Relaxed surfaces of NiS (P63/mmc)

Miller indices refer to the conventional cell with roughly a = 3.5 Å, c = 5.4 Å. A slab's termination, or an adsorbate's site, needn't be the most stable one. Unless it was free, the lattice is the bulk crystal's, which may come from another functional.

A (11-21) slab (14 Ni and 14 S atoms), relaxed in r2SCAN with the first 10 atoms held:
28
Lattice="6.0041 0 0 3.002 5.667 0 0 0 25.1186" pbc="T T F"
S 2.001 0.224 10.703
Ni 6.004 1.508 11.115
S 4.003 2.792 11.528
Ni 6.004 4.077 11.941
S 8.005 5.361 12.353
Ni 3.002 0.978 12.766
S 7.005 2.262 13.178
Ni 3.002 3.547 13.591
S 5.003 4.831 14.003
Ni 6.004 0.448 14.416
S 2.126 1.201 7.34
S 4.58 3.442 7.39
Ni 6.276 2.21 8.086
Ni 3.792 5.267 8.072
Ni 2.731 3.022 8.374
Ni 6.138 5.43 8.781
S 5.176 0.616 9.102
S 7.052 3.519 9.722
Ni 3.032 4.558 10.394
S 4.028 1.708 14.772
Ni 5.923 3.051 15.29
S 7.974 4.211 15.63
Ni 5.9 5.604 16.044
S 1.032 1.387 16.519
Ni 3.197 2.479 16.761
Ni 2.941 5.342 17.267
S 4.715 3.999 17.361
S 4.071 0.674 17.849

A (10-11) slab (24 Ni and 24 S atoms), relaxed in r2SCAN:
48
Lattice="6.413 0 0 -1.8737 6.6749 0 0 0 29.7198" pbc="T T F"
S 2.176 6.096 7.868
Ni 4.234 6.618 8.016
S 3.274 2.712 8.067
Ni 1.334 3.989 8.413
Ni 2.187 0.71 8.451
S 0.251 1.936 8.535
S -0.7 5.183 8.555
Ni 4.47 1.279 9.607
Ni 3.607 4.534 9.606
S 1.546 4.04 10.736
S 2.475 0.698 10.761
Ni 0.4 1.919 10.925
Ni -0.534 5.256 10.932
S 4.745 3.122 11.144
S 3.787 6.463 11.122
Ni 2.674 2.551 12.252
Ni 1.736 5.888 12.251
S 0.591 1.968 13.33
S -0.347 5.303 13.329
Ni 4.942 3.187 13.544
Ni 4 6.524 13.54
S 3.802 1.067 13.766
S 2.866 4.404 13.768
Ni 1.726 0.486 14.859
Ni 0.794 3.822 14.861
S 5.132 3.241 15.953
S 4.194 6.579 15.952
Ni 3.992 1.121 16.175
Ni 3.06 4.459 16.18
S 1.93 2.34 16.39
S 0.994 5.679 16.391
Ni -0.154 1.757 17.468
Ni -1.089 5.095 17.469
S 4.189 1.186 18.576
S 3.272 4.52 18.597
Ni 2.12 2.389 18.794
Ni 1.18 5.727 18.788
S 0.974 0.268 18.984
S 0.046 3.61 18.959
Ni 4.463 3.029 20.113
Ni 3.452 6.449 20.113
S 2.269 2.372 21.185
S 1.347 5.799 21.165
Ni 1.186 0.319 21.307
Ni 0.334 3.598 21.268
S 5.659 1.596 21.653
Ni 2.826 4.365 21.704
S 4.883 4.887 21.851

A (11-20) slab (24 Ni and 24 S atoms), relaxed in r2SCAN:
48
Lattice="6.0041 0 0 0 10.7908 0 0 0 22.6461" pbc="T T F"
S 4.771 1.347 6.874
S 1.225 4.045 6.874
S 4.771 6.742 6.874
S 1.225 9.44 6.874
Ni 2.998 2.696 7.366
Ni 2.998 5.393 7.366
Ni 2.998 8.091 7.366
Ni 2.998 10.789 7.366
Ni 6 2.696 8.505
Ni 6 5.393 8.505
Ni 6 8.091 8.505
Ni 6 10.789 8.505
S 1.921 1.346 8.8
S 4.075 4.044 8.8
S 1.921 6.742 8.8
S 4.075 9.439 8.8
S 4.99 1.346 10.363
S 1.006 4.044 10.363
S 4.99 6.741 10.363
S 1.006 9.439 10.363
Ni 2.998 2.695 10.469
Ni 2.998 5.392 10.469
Ni 2.998 8.09 10.469
Ni 2.998 10.788 10.469
Ni 6 2.694 12.073
Ni 6 5.392 12.073
Ni 6 8.09 12.073
Ni 6 10.788 12.073
S 1.988 1.346 12.179
S 4.008 4.043 12.179
S 1.988 6.741 12.179
S 4.008 9.439 12.179
S 4.923 1.346 13.743
S 1.073 4.044 13.743
S 4.923 6.741 13.743
S 1.073 9.439 13.743
Ni 2.999 2.696 14.038
Ni 2.997 5.393 14.038
Ni 2.999 8.091 14.038
Ni 2.997 10.789 14.038
Ni 6 2.695 15.176
Ni 6 5.393 15.176
Ni 6 8.091 15.176
Ni 6 10.788 15.176
S 1.769 1.347 15.669
S 4.227 4.044 15.668
S 1.769 6.742 15.669
S 4.227 9.44 15.668

A (11-22) slab (16 Ni and 16 S atoms, net moment 1.7 μB), relaxed in r2SCAN with the first 12 atoms held:
32
Lattice="6.0041 0 0 0 6.413 0 0 0 24.9165" pbc="T T F"
S 1.001 2.468 10.635
S 2.001 5.674 10.635
Ni 0 0.396 11.365
Ni 3.002 3.602 11.365
S 4.003 1.531 12.094
S 5.003 4.737 12.094
Ni 0 2.666 12.823
Ni 3.002 5.872 12.823
S 1.001 0.594 13.552
S 2.001 3.8 13.552
Ni 3.002 1.729 14.281
Ni 0 4.935 14.281
S 0.467 3.501 7.062
S 2.419 0.668 7.645
Ni 1.058 5.392 7.745
Ni 2.278 2.821 7.882
Ni 5.795 2.244 8.726
Ni 3.429 5.492 8.699
S 5.382 6.394 8.663
S 3.928 3.363 9.186
Ni 2.843 1.293 9.955
Ni 0.05 4.619 9.966
S 4.986 2.856 14.942
S 4.017 6.06 14.942
Ni 0.093 0.837 15.844
Ni 2.899 4.042 15.845
S 2.096 1.857 16.459
S 0.899 5.068 16.47
Ni 3.412 0.128 17.067
Ni 5.577 3.336 17.071
S 5.086 1.315 17.822
S 3.902 4.527 17.822
